Relaxed structures from a DFT study of interstitial H near the interface of Al2O3 on As-terminated In0.5Ga0.5As(001)

They can include metastable forms and reference structures, such as a clean host or a free molecule. Learned potentials proposed many of the starting structures, and made any amorphous part.

A periodic cell (Al58As56Ga24H5In24O81, charge +1), relaxed in r2SCAN:
248
Lattice="11.849 0 0 0 11.7451 0 -0.5169 -0.4714 31.2563" pbc="T T T"
As 0.862 0.69 0.231
As 4.238 4.747 0.196
As 8.146 7.775 0.206
As 7.912 1.887 0.299
As 10.692 4.875 0.423
H 5.366 5.743 0.39
As 0.719 6.532 0.576
As 3.401 9.308 0.671
As 9.654 9.688 0.66
In 5.768 8.72 1.537
In 11.811 2.754 1.562
Ga 2.603 11.45 1.616
In 5.699 2.896 1.741
Ga 2.69 5.714 1.913
Ga 9.019 5.947 1.852
Ga 8.585 11.661 1.899
In 11.709 8.611 1.972
As 4.077 1.267 3.027
As 7.41 4.397 3.09
As 10.119 1.389 3.151
As 4.218 7.191 3.205
As 7.237 10.111 3.243
As 1.456 4.101 3.282
As 1.407 10.14 3.361
As 10.12 7.269 3.538
Ga 8.701 2.827 4.603
Ga 2.848 2.71 4.698
In 5.741 5.696 4.698
Ga 2.83 8.632 4.709
In 11.602 11.622 4.731
In 5.657 11.654 4.661
In 11.742 5.623 4.768
Ga 8.65 8.723 4.816
As 7.326 1.358 6.083
As 1.436 1.297 6.163
As 4.181 4.192 6.163
As 10.041 4.227 6.165
As 1.459 7.174 6.168
As 7.287 7.202 6.188
As 4.139 10.146 6.168
As 10.037 10.171 6.223
Ga 8.671 -0.089 7.617
In 11.682 2.78 7.624
Ga 2.804 5.694 7.604
Ga 8.689 5.742 7.621
In 11.676 8.649 7.631
In 5.771 2.768 7.662
In 5.727 8.692 7.672
Ga 2.775 11.584 7.652
As 4.152 1.305 9.114
As 10.062 1.33 9.073
As 1.421 4.272 9.074
As 7.336 4.289 9.103
As 4.132 7.168 9.073
As 10.048 7.202 9.093
As 1.413 10.125 9.107
As 7.338 10.185 9.096
Ga 2.786 2.81 10.541
Ga 8.728 2.821 10.523
In 11.634 5.705 10.549
Ga 2.771 8.615 10.545
In 5.761 -0.13 10.618
In 11.658 -0.131 10.556
In 5.708 5.737 10.585
Ga 8.698 8.713 10.563
As 1.386 1.391 11.99
As 7.372 1.417 12.018
As 10.079 4.212 12.041
As 1.368 7.172 12.001
As 7.307 7.235 12.008
As 4.179 10.051 11.984
As 10.079 10.17 12.044
As 4.128 4.249 12.064
Ga 2.795 -0.153 13.292
Ga 8.666 5.719 13.395
Ga 8.762 -0.007 13.474
Ga 2.676 5.685 13.485
In -0.185 8.657 13.499
In -0.162 2.807 13.6
In 5.806 2.854 13.558
In 5.75 8.653 13.594
As 4.144 1.254 14.767
As 1.424 10.257 14.8
As 3.996 7.147 14.932
As 9.97 7.152 14.861
As 7.414 10.287 14.879
As 7.324 4.445 15.048
As 10.121 1.362 15.134
As 1.39 4.267 15.135
Ga 8.78 8.793 16.295
Ga 2.844 8.893 16.283
In 5.627 -0.187 16.353
Ga 2.792 2.536 16.385
Ga 8.697 2.953 16.456
In 11.54 5.822 16.474
In -0.098 -0.217 16.58
In 5.511 5.749 16.555
As 0.741 8.017 17.512
As 6.589 7.992 17.502
As 2.124 0.571 17.726
As 4.577 3.546 17.708
H 8.422 0.349 17.759
As 7.311 1.39 17.757
As 10.617 9.499 17.905
As 4.683 9.628 17.87
As 9.996 4.577 18.247
H 1.049 7.717 18.966
Al 3.022 3.967 19.395
O 1.434 4.716 19.73
O 9.656 -0.173 19.838
Al -0.141 3.835 19.838
O 6.91 5.919 19.801
O -0.006 2.052 19.854
Al 6.939 7.869 19.892
Al 1.549 1.102 19.987
Al 8.663 5.764 19.978
Al 7.415 1.8 20.177
O 6.962 9.642 20.175
O 4.504 0.36 20.345
Al 10.386 1.233 20.423
O 8.776 7.543 20.432
O 2.734 2.493 20.514
O 9.071 2.454 20.483
O 3.836 5.176 20.527
Al 8.337 10.705 20.49
Al 5.626 10.833 20.587
O 6.032 2.807 20.729
Al 4.434 1.968 20.794
Al 5.488 5.753 20.821
O 7.13 0.201 20.924
Al 2.176 5.85 21.026
O 5.486 7.522 21.067
O 1.061 -0.039 21.213
O 2.677 7.535 21.397
O 11.201 3.846 21.613
O 8.732 5.02 21.614
O 0.43 6.423 21.56
Al 9.83 8.309 21.716
O -0.298 8.928 21.825
O 9.141 9.963 21.915
Al 9.294 3.389 22.034
Al 4.192 8.319 22
O 4.759 10.04 21.998
O 10.457 1.069 22.258
Al 1.113 7.905 22.325
Al 0.679 10.45 22.297
O 6.192 5.141 22.371
O 4.342 2.668 22.521
Al 6.132 3.344 22.474
O 1.993 4.757 22.503
O 7.772 2.571 22.645
Al 0.2 5.051 22.599
Al 2.717 3.25 22.944
Al 7.824 5.941 22.897
Al 9.816 11.237 22.93
O 9.272 7.174 23.003
O 1.957 9.466 22.974
Al 11.345 2.149 23.385
O 1.248 2.407 23.504
Al 4.822 10.993 23.549
O 10.042 3.285 23.716
O 4.117 7.718 23.717
O 11.388 10.9 23.676
O 5.917 0.754 23.753
O 8.509 -0.022 23.961
Al 7.51 1.462 23.989
O 1.286 7.379 24.034
O 3.56 0.535 24.149
O 7.05 7.14 24.178
O 6.057 3.162 24.31
O -0.302 5.257 24.283
O 6.16 10.01 24.328
O 8.182 4.936 24.382
Al 4.68 1.922 24.507
Al 2.604 8.616 24.507
O 3.252 3.311 24.739
Al 8.779 7.611 24.663
Al 5.396 7.175 24.801
O 3.783 9.986 24.805
Al 9.911 4.747 24.944
O 9.066 9.264 24.873
Al 7.781 10.371 24.907
O -0.36 1.542 25.118
Al 6.669 4.529 25.205
Al -0.235 -0.268 25.325
Al 1.533 2.396 25.343
Al 0.856 6.199 25.259
O 5.163 5.481 25.39
Al 3.006 -0.317 25.662
O 8.057 1.741 25.712
O 9.676 6.606 25.826
O 1.282 10.786 25.849
Al 3.634 4.632 25.92
O 2.468 5.892 25.939
Al 5.333 9.856 25.938
O 2.488 1.276 26.343
Al 9.841 1.817 26.255
O 5.052 1.884 26.329
O 9.931 3.695 26.345
O 5.333 8.105 26.331
O 2.228 8.489 26.277
O 0.985 3.614 26.397
O 10.26 -0.016 26.454
O 7.08 10.324 26.547
Al 6.714 2.139 26.824
O 6.879 3.932 26.837
O 0.3 6.749 26.844
O 4.37 11.027 26.89
Al 10.521 7.497 27.209
O 11.101 9.208 27.221
Al 1.072 9.563 27.286
Al 2.1 7.035 27.422
O 3.602 3.823 27.543
Al 3.591 1.975 27.608
Al 10.575 10.793 27.936
Al 5.127 7.57 28.045
O 8.557 8.243 28.032
O 9.65 2.085 28.104
Al 1.094 3.575 28.112
Al 9.786 3.897 28.11
Al 7.749 9.786 28.065
O 3.748 6.494 28.215
O 0.418 11.109 28.338
O 7.152 1.567 28.449
H 8.75 1.815 28.389
Al 6.769 4.807 28.38
O 6.511 6.537 28.45
O 1.667 8.42 28.619
O 1.925 2.075 28.704
O 8.497 4.949 28.71
Al 4.665 10.999 28.654
O 8.983 10.956 28.728
O 11.367 4.08 28.778
O 1.658 5.219 28.791
O 10.402 6.692 28.826
O 4.52 9.051 28.796
O 4.589 1.172 28.91
Al 3.466 4.916 29.021
Al 8.508 6.798 29.097
O 6.471 10.668 29.059
O 2.902 10.975 29.205
O 5.682 3.845 29.298
Al 1.506 0.401 29.37
Al 7.649 0.153 29.541
Al -0.071 5.696 29.468
Al 2.91 9.206 29.616
Al 5.845 2.159 29.704
H 9.61 9.474 30.51

A periodic cell (Al58As56Ga24H5In24O81, net moment 1 μB), relaxed in r2SCAN:
248
Lattice="11.849 0 0 0 11.7451 0 -0.5169 -0.4714 31.2563" pbc="T T T"
As 4.055 4.779 0.139
As 0.974 0.605 0.224
As 8.139 7.692 0.264
As 8.425 1.872 0.363
H 5.257 5.675 0.379
As 0.667 6.505 0.471
As 3.516 9.325 0.609
As 9.672 9.611 0.643
As 10.755 4.8 0.862
In 5.918 2.751 1.298
In 5.821 8.703 1.586
Ga 2.752 11.439 1.631
In 0.077 2.513 1.695
Ga 8.71 11.653 1.793
Ga 2.655 5.741 1.871
In 11.736 8.592 1.917
Ga 8.876 5.983 1.994
As 4.237 1.327 2.921
As 7.352 4.278 3.035
As 4.221 7.17 3.201
As 7.328 10.139 3.221
As 10.184 1.284 3.272
As 1.48 4.112 3.285
As 1.464 10.101 3.322
As 10.179 7.27 3.56
Ga 2.948 2.701 4.629
Ga 8.727 2.802 4.59
In 5.701 11.655 4.603
In 5.76 5.639 4.652
Ga 2.864 8.616 4.703
In 11.761 5.601 4.809
Ga 8.684 8.727 4.811
In 11.705 11.545 4.792
As 1.533 1.29 6.143
As 7.357 1.328 6.084
As 4.189 10.144 6.142
As 4.215 4.173 6.167
As 10.052 4.198 6.176
As 1.496 7.157 6.181
As 7.312 7.168 6.15
As 10.08 10.131 6.258
Ga 8.705 -0.111 7.62
In -0.123 2.741 7.594
Ga 2.834 5.668 7.609
Ga 8.705 5.728 7.615
In 5.76 8.664 7.636
Ga 2.837 11.57 7.645
In 5.805 2.739 7.654
In 11.709 8.608 7.657
As 4.194 1.283 9.13
As 10.1 1.311 9.074
As 1.442 4.24 9.075
As 7.36 4.267 9.106
As 4.164 7.153 9.07
As 10.068 7.168 9.111
As 1.455 10.109 9.103
As 7.362 10.151 9.091
Ga 2.809 2.782 10.541
Ga 8.755 2.799 10.524
Ga 2.8 8.595 10.546
In 5.729 5.713 10.583
In 11.656 5.669 10.559
Ga 8.719 8.688 10.566
In -0.163 11.584 10.552
In 5.793 11.579 10.624
As 1.406 1.363 11.996
As 7.398 1.389 12.026
As 1.388 7.151 12.007
As 7.325 7.21 12.013
As 4.201 10.027 12.003
As 10.101 10.147 12.049
As 4.144 4.225 12.065
As 10.096 4.185 12.061
Ga 2.808 -0.176 13.306
Ga 8.676 5.697 13.407
Ga 8.786 -0.033 13.487
Ga 2.69 5.655 13.488
In -0.167 8.636 13.51
In -0.148 2.766 13.611
In 5.814 2.824 13.557
In 5.77 8.619 13.608
As 4.148 1.236 14.787
As 1.438 10.24 14.822
As 4.017 7.1 14.941
As 9.982 7.132 14.873
As 7.431 10.262 14.891
As 1.399 4.236 15.145
As 7.327 4.412 15.055
As 10.138 1.328 15.158
Ga 2.857 8.848 16.275
Ga 8.797 8.774 16.318
In 5.634 -0.214 16.361
Ga 2.79 2.51 16.41
Ga 8.703 2.926 16.464
In 11.533 5.776 16.483
In -0.081 -0.245 16.625
In 5.528 5.709 16.585
As 0.763 7.964 17.506
As 6.588 7.972 17.506
H 8.415 0.329 17.739
As 2.124 0.58 17.794
As 7.309 1.368 17.756
As 4.555 3.508 17.767
As 10.651 9.453 17.937
As 4.671 9.6 17.862
As 9.966 4.526 18.239
H 1.087 7.669 18.958
Al 2.987 3.978 19.427
O 9.593 -0.226 19.73
O 1.385 4.69 19.735
Al -0.188 3.772 19.846
O 6.861 5.916 19.819
O -0.025 1.985 19.948
Al 6.902 7.868 19.9
Al 8.616 5.734 19.97
Al 1.553 1.085 20.076
Al 7.44 1.768 20.178
O 6.923 9.641 20.179
O 4.503 0.387 20.313
O 8.753 7.51 20.396
Al 10.38 1.075 20.485
O 9.107 2.357 20.511
O 3.798 5.194 20.542
Al 8.314 10.695 20.507
O 2.719 2.53 20.649
Al 5.608 10.85 20.612
Al 4.479 2.002 20.749
O 6.083 2.825 20.701
O 7.109 0.193 20.943
Al 5.453 5.774 20.864
Al 2.109 5.874 21.021
O 5.435 7.542 21.074
O 1.117 -0.081 21.284
O 2.615 7.552 21.392
O 11.123 3.891 21.573
O 8.719 4.987 21.604
O 0.364 6.423 21.573
Al 9.825 8.277 21.652
O -0.327 8.925 21.828
O 9.106 9.903 21.877
Al 9.307 3.346 22.002
Al 4.126 8.346 21.997
O 4.715 10.064 22.004
O 10.473 0.769 22.266
O 6.212 5.16 22.396
Al 1.06 7.886 22.367
Al 0.625 10.433 22.361
O 4.393 2.694 22.488
Al 6.158 3.36 22.453
O 1.964 4.798 22.484
O 7.773 2.581 22.65
Al 0.162 5.023 22.602
Al 2.692 3.231 22.725
Al 7.893 5.932 22.917
O 9.272 7.193 22.982
O 1.91 9.429 23.019
Al 9.703 10.893 23.215
Al 11.391 1.874 23.317
O 1.216 2.461 23.296
Al 4.771 11.009 23.567
O 5.862 0.776 23.747
O 10.078 3.028 23.656
O 4.082 7.738 23.703
O 11.383 10.757 23.808
O 8.455 0.081 24.026
Al 7.429 1.529 24.036
O 3.51 0.55 24.108
O 1.211 7.324 24.066
O 7.067 7.113 24.188
O 6.096 3.169 24.303
O 11.414 5.205 24.288
Al 4.615 1.973 24.441
O 8.279 4.887 24.388
O 6.115 10.046 24.359
Al 2.561 8.593 24.541
O 9.028 9.486 24.519
O 3.2 3.331 24.609
Al 8.774 7.765 24.603
Al 5.38 7.199 24.763
O 3.743 9.995 24.832
Al 9.934 4.325 24.864
O -0.06 1.428 24.997
Al 7.689 10.497 24.963
Al 6.666 4.611 25.136
Al 1.491 2.427 25.195
O 5.118 5.495 25.28
Al 0.797 6.101 25.291
Al -0.154 -0.26 25.384
Al 2.995 -0.267 25.655
Al 3.584 4.645 25.801
O 7.829 1.663 25.858
O 2.457 5.931 25.908
O 1.333 10.772 25.926
O 9.514 7.012 25.953
Al 5.295 9.872 25.975
O 0.927 3.721 26.224
O 2.425 1.337 26.264
O 4.92 2.022 26.277
O 5.317 8.112 26.288
O 2.206 8.468 26.299
O 9.834 3.47 26.402
O 10.292 0.053 26.462
Al 9.488 1.668 26.577
O 7.078 10.283 26.595
O 6.827 4.079 26.782
Al 6.521 2.319 26.88
O 0.265 6.729 26.871
O 4.394 11.146 26.854
Al 10.566 7.576 27.207
O 11.123 9.27 27.245
Al 1.117 9.585 27.331
O 3.433 3.893 27.446
Al 2.128 7.014 27.442
Al 3.449 2.076 27.519
Al 1.071 3.691 27.964
Al 5.205 7.639 28.019
Al 10.594 10.839 27.973
Al 9.665 3.732 28.218
O 3.813 6.569 28.2
O 9.337 1.969 28.332
Al 7.649 10.065 28.265
Al 6.741 4.855 28.364
O 6.588 6.594 28.403
O 8.346 8.507 28.408
O 0.435 11.149 28.36
O 6.847 2.094 28.587
O 1.791 2.153 28.606
O 1.751 8.464 28.645
Al 4.723 11.259 28.621
O 11.304 4.138 28.699
O 1.631 5.357 28.655
O 4.7 9.181 28.745
O 9.024 11.141 28.696
O 8.459 4.916 28.785
O 10.314 6.791 28.806
O 4.395 1.368 28.863
Al 3.583 4.959 28.969
O 6.51 11.229 29.012
Al 8.411 6.89 29.082
O 5.35 4.171 29.176
O 2.952 11.044 29.154
Al 1.533 0.47 29.331
Al 8.001 0.833 29.265
Al -0.094 5.79 29.284
Al 3.06 9.282 29.559
Al 5.498 2.442 29.766
H 9.561 9.373 30.47
H 9.699 4.225 30.717

A periodic cell (Al58As56Ga24H5In24O81, net moment 1 μB), relaxed in r2SCAN:
248
Lattice="11.849 0 0 0 11.7451 0 -0.5169 -0.4714 31.2563" pbc="T T T"
As 4.192 4.666 0.122
As 0.97 0.705 0.27
As 8.072 1.889 0.336
H 5.28 5.717 0.284
As 8.211 7.673 0.28
As 10.706 4.805 0.396
As 0.738 6.453 0.471
As 4.059 9.928 0.613
As 9.683 9.634 0.653
In 11.818 2.728 1.59
In 5.877 2.874 1.562
In 6.034 8.599 1.67
Ga 2.697 11.645 1.747
Ga 8.61 11.669 1.76
Ga 2.681 5.615 1.856
Ga 9.086 5.896 1.885
In 11.761 8.547 1.875
As 4.235 1.385 3.066
As 7.451 4.38 3.084
As 4.19 7.194 3.101
As 10.155 1.333 3.151
As 1.47 4.087 3.308
As 1.488 10.089 3.268
As 7.375 10.151 3.297
As 10.214 7.262 3.535
Ga 8.759 2.809 4.581
In 5.798 5.732 4.627
Ga 2.932 2.754 4.71
Ga 2.883 8.64 4.685
In 11.696 11.606 4.673
In 5.735 11.655 4.665
In -0.056 5.629 4.795
Ga 8.756 8.734 4.822
As 1.514 1.286 6.136
As 7.392 1.361 6.098
As 10.084 4.213 6.165
As 4.252 4.255 6.157
As 1.529 7.182 6.171
As 7.346 7.212 6.163
As 4.197 10.143 6.153
As 10.145 10.178 6.228
Ga 8.746 -0.091 7.612
In -0.111 2.757 7.6
In 5.827 2.786 7.646
Ga 2.865 5.712 7.619
Ga 8.727 5.732 7.608
In -0.103 8.646 7.645
Ga 2.83 11.579 7.643
In 5.786 8.688 7.658
As 4.205 1.311 9.1
As 10.12 1.33 9.083
As 1.465 4.266 9.063
As 7.383 4.291 9.113
As 4.19 7.181 9.089
As 10.094 7.194 9.084
As 1.474 10.127 9.121
As 7.395 10.182 9.087
Ga 2.824 2.801 10.533
Ga 8.771 2.815 10.533
In 11.671 5.692 10.548
In -0.147 -0.142 10.566
In 5.809 -0.133 10.608
In 5.75 5.731 10.597
Ga 2.822 8.618 10.563
Ga 8.743 8.703 10.56
As 1.425 1.387 11.996
As 7.41 1.408 12.029
As 1.402 7.166 12.007
As 7.35 7.23 12.014
As 4.227 10.056 12
As 4.159 4.235 12.062
As 10.116 4.208 12.058
As 10.115 10.16 12.051
Ga 2.826 -0.155 13.307
Ga 8.692 5.711 13.414
Ga 8.795 -0.022 13.492
Ga 2.702 5.665 13.487
In -0.156 8.647 13.516
In -0.138 2.784 13.616
In 5.824 2.836 13.567
In 5.791 8.64 13.609
As 4.16 1.248 14.797
As 1.452 10.255 14.815
As 4.035 7.112 14.928
As 9.996 7.143 14.882
As 7.444 10.277 14.901
As 1.409 4.251 15.148
As 7.338 4.423 15.059
As 10.146 1.342 15.159
Ga 8.808 8.785 16.329
Ga 2.872 8.856 16.262
In 5.643 -0.202 16.376
Ga 2.798 2.524 16.417
Ga 8.707 2.935 16.48
In 11.538 5.782 16.499
In -0.068 -0.235 16.623
In 5.536 5.723 16.588
As 0.782 7.971 17.5
As 6.598 7.981 17.514
H 8.419 0.338 17.754
As 2.132 0.591 17.802
As 7.312 1.376 17.775
As 4.559 3.523 17.769
As 10.67 9.462 17.94
As 4.672 9.602 17.856
As 9.963 4.52 18.241
H 1.121 7.693 18.951
Al 2.984 3.969 19.435
O 9.576 -0.251 19.734
O 1.377 4.671 19.733
Al -0.193 3.746 19.846
O 6.846 5.914 19.823
Al 6.891 7.86 19.917
O -0.03 1.957 19.964
Al 8.601 5.724 19.981
Al 1.55 1.059 20.096
Al 7.43 1.759 20.21
O 6.905 9.632 20.201
O 4.498 0.368 20.328
O 8.748 7.499 20.4
Al 10.37 1.045 20.494
O 9.106 2.334 20.518
Al 8.304 10.678 20.529
O 3.786 5.186 20.552
O 2.719 2.517 20.662
O 6.068 2.818 20.712
Al 5.602 10.84 20.66
Al 4.477 1.982 20.772
Al 5.442 5.766 20.876
O 7.104 0.181 20.97
Al 2.092 5.867 21.027
O 5.422 7.534 21.09
O 1.131 -0.119 21.298
O 2.608 7.537 21.426
O 11.099 3.892 21.555
O 8.698 4.973 21.609
O 0.35 6.422 21.565
Al 9.819 8.252 21.668
O -0.337 8.908 21.865
O 9.097 9.875 21.888
Al 9.299 3.335 22.002
Al 4.119 8.326 22.036
O 4.703 10.049 22.042
O 10.475 0.719 22.266
O 6.198 5.153 22.402
Al 1.049 7.859 22.412
Al 0.621 10.413 22.393
O 4.387 2.674 22.502
Al 6.146 3.358 22.477
O 1.931 4.777 22.475
O 7.755 2.562 22.641
Al 0.128 5.021 22.59
Al 2.67 3.211 22.697
Al 7.882 5.909 22.941
O 9.252 7.176 22.994
O 1.893 9.401 23.071
Al 9.695 10.844 23.241
Al 11.38 1.831 23.318
O 1.203 2.42 23.264
O 10.068 2.986 23.64
Al 4.754 10.986 23.612
O 4.082 7.723 23.742
O 5.846 0.764 23.767
O 11.376 10.741 23.842
O 8.434 0.042 24.013
Al 7.428 1.498 24.023
O 3.496 0.528 24.129
O 1.207 7.261 24.094
O 7.062 7.08 24.224
O 6.094 3.17 24.331
O 11.359 5.199 24.255
Al 4.591 1.97 24.438
O 8.282 4.857 24.395
O 6.091 10.025 24.401
O 9.012 9.464 24.536
O 3.173 3.327 24.574
Al 8.771 7.739 24.628
Al 2.543 8.551 24.586
Al 5.378 7.177 24.805
Al 9.93 4.27 24.867
O 3.723 9.976 24.89
O -0.059 1.417 25.001
Al 7.672 10.477 24.984
Al 1.48 2.434 25.161
Al 6.687 4.607 25.2
O 5.118 5.467 25.312
Al 0.799 5.971 25.308
Al -0.166 -0.261 25.414
Al 2.975 -0.267 25.686
O 7.826 1.643 25.823
Al 3.566 4.628 25.769
O 2.488 5.953 25.9
O 9.511 7.005 25.982
Al 5.278 9.856 26.032
O 1.315 10.785 25.985
O 0.868 3.812 26.089
O 2.402 1.355 26.259
O 4.864 2.075 26.281
O 5.337 8.084 26.333
O 2.179 8.48 26.345
O 9.838 3.417 26.404
O 10.276 0.046 26.488
Al 9.451 1.653 26.61
O 7.066 10.287 26.621
Al 6.503 2.34 26.795
O 6.881 4.073 26.834
O 0.28 6.696 26.858
O 4.391 11.171 26.893
Al 10.599 7.544 27.213
O 11.111 9.255 27.262
O 3.153 3.85 27.369
Al 2.106 7.011 27.443
Al 1.092 9.587 27.373
Al 3.428 2.063 27.55
Al 1.129 3.71 27.855
Al 10.561 10.817 27.992
Al 5.22 7.566 28.061
Al 9.691 3.719 28.237
O 3.775 6.562 28.203
Al 7.614 10.023 28.29
O 6.803 1.949 28.441
O 9.309 1.956 28.371
O 8.29 8.463 28.406
O 0.392 11.128 28.42
O 6.552 6.501 28.546
O 1.746 2.126 28.585
O 11.356 4.119 28.599
Al 6.757 4.731 28.556
Al 4.719 -0.407 28.661
O 8.54 4.982 28.673
O 1.628 5.365 28.673
O 1.734 8.463 28.7
O 8.99 11.115 28.726
O 5.099 4.107 28.82
O 10.357 6.819 28.834
O 4.688 9.115 28.76
O 4.391 1.413 28.946
Al 3.497 4.927 28.869
Al 8.42 6.834 29.033
O 6.482 11.169 29.06
Al 7.933 0.802 29.232
O 2.937 11.047 29.157
Al 1.499 0.476 29.343
Al -0.119 5.731 29.317
Al 3.071 9.28 29.52
Al 5.625 2.579 29.671
H 6.887 3.743 30.151
H 9.538 9.389 30.469

A periodic cell (Al58As56Ga24H5In24O81, charge -1), relaxed in r2SCAN:
248
Lattice="11.849 0 0 0 11.7451 0 -0.5169 -0.4714 31.2563" pbc="T T T"
As 4.131 4.543 0.088
As 0.986 0.647 0.258
As 8.188 7.631 0.28
As 8.191 1.613 0.441
As 10.655 4.659 0.393
H 5.264 5.515 0.364
As 0.684 6.319 0.498
As 3.561 9.319 0.593
As 9.752 9.504 0.69
In 5.865 8.63 1.547
In 6.024 2.608 1.565
In 11.775 2.595 1.626
Ga 2.731 11.398 1.632
Ga 2.674 5.516 1.841
Ga 8.726 11.477 1.842
Ga 9.056 5.786 1.869
In -0.031 8.426 1.913
As 4.202 1.224 3.015
As 7.448 4.258 3.099
As 4.227 7.052 3.119
As 10.191 1.196 3.257
As 1.456 3.981 3.301
As 1.476 10.014 3.313
As 7.329 10.008 3.273
As 10.191 7.149 3.523
Ga 8.763 2.703 4.601
In 5.771 5.589 4.638
In 5.72 11.547 4.637
Ga 2.921 2.614 4.669
Ga 2.885 8.508 4.654
In -0.069 5.523 4.785
Ga 8.706 8.597 4.803
In 11.717 11.476 4.766
As 7.372 1.248 6.102
As 4.19 10.032 6.148
As 1.529 1.19 6.178
As 4.227 4.11 6.163
As 10.082 4.119 6.185
As 1.514 7.078 6.17
As 7.326 7.079 6.176
As 10.095 10.043 6.238
In -0.111 2.665 7.607
In 5.813 2.671 7.649
Ga 2.85 5.6 7.602
Ga 8.722 5.635 7.618
In -0.122 8.537 7.637
In 5.777 8.586 7.645
Ga 8.724 11.547 7.61
Ga 2.846 11.473 7.651
As 4.202 1.211 9.129
As 10.105 1.236 9.081
As 1.457 4.175 9.08
As 7.368 4.191 9.118
As 4.172 7.085 9.082
As 10.084 7.1 9.106
As 1.46 10.028 9.118
As 7.375 10.083 9.098
Ga 2.82 2.715 10.538
Ga 8.764 2.729 10.528
In 5.741 5.648 10.585
In 11.668 5.606 10.556
Ga 2.811 8.528 10.557
Ga 8.734 8.62 10.561
In -0.151 11.52 10.553
In 5.806 11.519 10.623
As 1.412 1.308 12.001
As 7.403 1.332 12.037
As 1.395 7.087 12.019
As 7.332 7.154 12.017
As 4.209 9.975 12.011
As 10.104 4.128 12.065
As 4.151 4.164 12.069
As 10.105 10.091 12.051
Ga 2.818 11.522 13.312
Ga 8.684 5.645 13.407
Ga 8.795 -0.084 13.49
Ga 2.7 5.595 13.495
In -0.159 8.587 13.506
In -0.14 2.716 13.615
In 5.822 2.774 13.562
In 5.78 8.57 13.609
As 4.152 1.196 14.8
As 1.435 10.198 14.823
As 4.023 7.05 14.944
As 9.985 7.09 14.871
As 7.436 10.221 14.896
As 7.33 4.37 15.06
As 10.141 1.287 15.167
As 1.402 4.187 15.158
Ga 8.802 8.732 16.318
Ga 2.862 8.809 16.262
Ga 2.789 2.461 16.427
In 5.644 11.496 16.368
Ga 8.705 2.892 16.473
In 11.536 5.743 16.482
In 5.541 5.676 16.596
In -0.077 11.462 16.631
As 0.766 7.93 17.508
As 6.587 7.952 17.509
H 8.415 0.305 17.762
As 2.12 0.539 17.814
As 7.31 1.344 17.776
As 4.545 3.484 17.788
As 10.651 9.415 17.938
As 4.655 9.567 17.852
As 9.952 4.528 18.244
H 1.09 7.635 18.959
Al 2.978 4.01 19.429
O 9.612 -0.207 19.733
O 1.378 4.723 19.729
O 6.854 5.948 19.83
O -0.021 2.013 19.949
Al -0.193 3.799 19.853
Al 6.899 7.902 19.906
Al 8.61 5.761 19.969
Al 1.551 1.106 20.082
Al 7.456 1.79 20.198
O 6.923 9.681 20.168
O 4.539 0.426 20.296
O 8.75 7.539 20.399
Al 10.392 1.096 20.496
O 9.121 2.379 20.521
O 3.795 5.236 20.53
Al 8.328 10.72 20.509
O 2.715 2.552 20.626
Al 5.632 10.897 20.648
Al 4.489 2.05 20.709
O 6.104 2.859 20.691
Al 5.448 5.814 20.876
O 7.136 0.219 20.975
Al 2.102 5.916 21.015
O 5.432 7.584 21.082
O 1.113 -0.053 21.296
O 2.613 7.592 21.389
O 11.122 3.929 21.573
O 8.722 5.015 21.598
O 0.361 6.461 21.569
Al 9.825 8.304 21.659
O -0.331 8.96 21.837
O 9.104 9.927 21.882
Al 9.313 3.377 22.014
Al 4.119 8.393 22.003
O 4.718 10.111 22.016
O 10.482 0.787 22.272
Al 6.159 3.388 22.446
O 6.215 5.193 22.397
Al 1.059 7.922 22.372
Al 0.614 10.47 22.382
O 4.395 2.74 22.453
O 1.964 4.837 22.47
O 7.776 2.608 22.648
Al 0.159 5.06 22.606
Al 2.696 3.27 22.717
Al 7.906 5.96 22.915
O 9.26 7.231 22.988
O 1.91 9.468 23.021
Al 9.694 10.906 23.235
Al 11.396 1.899 23.319
O 1.214 2.503 23.271
Al 4.764 11.059 23.585
O 10.085 3.05 23.662
O 4.077 7.789 23.704
O 5.858 0.826 23.758
O 11.372 10.779 23.832
O 8.446 0.106 24.028
Al 7.435 1.563 24.045
O 3.506 0.606 24.109
O 1.209 7.356 24.061
O 7.059 7.119 24.212
O 6.092 3.219 24.291
O 11.393 5.252 24.279
O 8.299 4.913 24.367
O 6.104 10.096 24.373
Al 4.612 2.028 24.452
O 9.013 9.512 24.515
O 3.2 3.379 24.581
Al 8.77 7.788 24.623
Al 2.553 8.637 24.552
Al 5.363 7.242 24.774
O 3.732 10.052 24.844
Al 9.941 4.335 24.894
O -0.031 1.453 24.983
Al 7.682 10.527 24.973
Al 6.665 4.681 25.094
Al 1.493 2.473 25.176
O 5.097 5.534 25.274
Al 0.787 6.129 25.294
Al -0.168 -0.216 25.407
Al 2.987 -0.205 25.663
Al 3.556 4.69 25.786
O 7.824 1.702 25.859
O 2.458 5.998 25.897
O 1.331 10.835 25.937
O 9.511 7.061 25.979
Al 5.285 9.929 25.998
O 0.908 3.799 26.155
O 2.432 1.403 26.259
O 4.906 2.127 26.286
O 5.288 8.166 26.281
O 2.194 8.532 26.301
O 9.824 3.499 26.441
O 10.286 0.123 26.485
Al 9.46 1.726 26.642
O 7.082 10.29 26.601
O 6.875 4.158 26.728
O 0.264 6.802 26.848
Al 6.525 2.411 26.855
O 4.399 11.237 26.855
Al 10.568 7.63 27.237
O 11.118 9.335 27.247
Al 1.107 9.65 27.338
O 3.287 3.932 27.418
Al 2.101 7.082 27.446
Al 3.434 2.126 27.548
Al 1.118 3.76 27.905
Al 5.181 7.709 28.017
Al 10.587 10.897 28
O 3.786 6.649 28.196
Al 9.672 3.778 28.32
Al 6.752 4.992 28.278
Al 7.668 10.095 28.271
O 9.323 2.013 28.398
O 6.599 6.722 28.377
O 8.43 8.563 28.42
O 0.431 11.209 28.37
O 6.848 2.155 28.542
Al 4.729 -0.375 28.632
O 1.775 2.191 28.595
O 11.349 4.181 28.628
O 1.751 8.551 28.647
O 8.455 5.02 28.734
O 1.634 5.439 28.653
O 4.694 9.258 28.725
O 9.014 11.199 28.719
O 10.36 6.839 28.84
O 4.426 1.491 28.908
O 5.273 4.332 28.921
Al 3.546 5.024 28.927
O 6.51 11.275 28.971
Al 8.451 6.94 29.104
O 2.967 11.134 29.169
Al 7.927 0.869 29.28
Al -0.096 5.785 29.345
Al 1.517 0.529 29.359
Al 3.068 9.361 29.555
Al 5.539 2.705 29.688
H 9.555 9.375 30.517
H 6.456 3.281 30.872
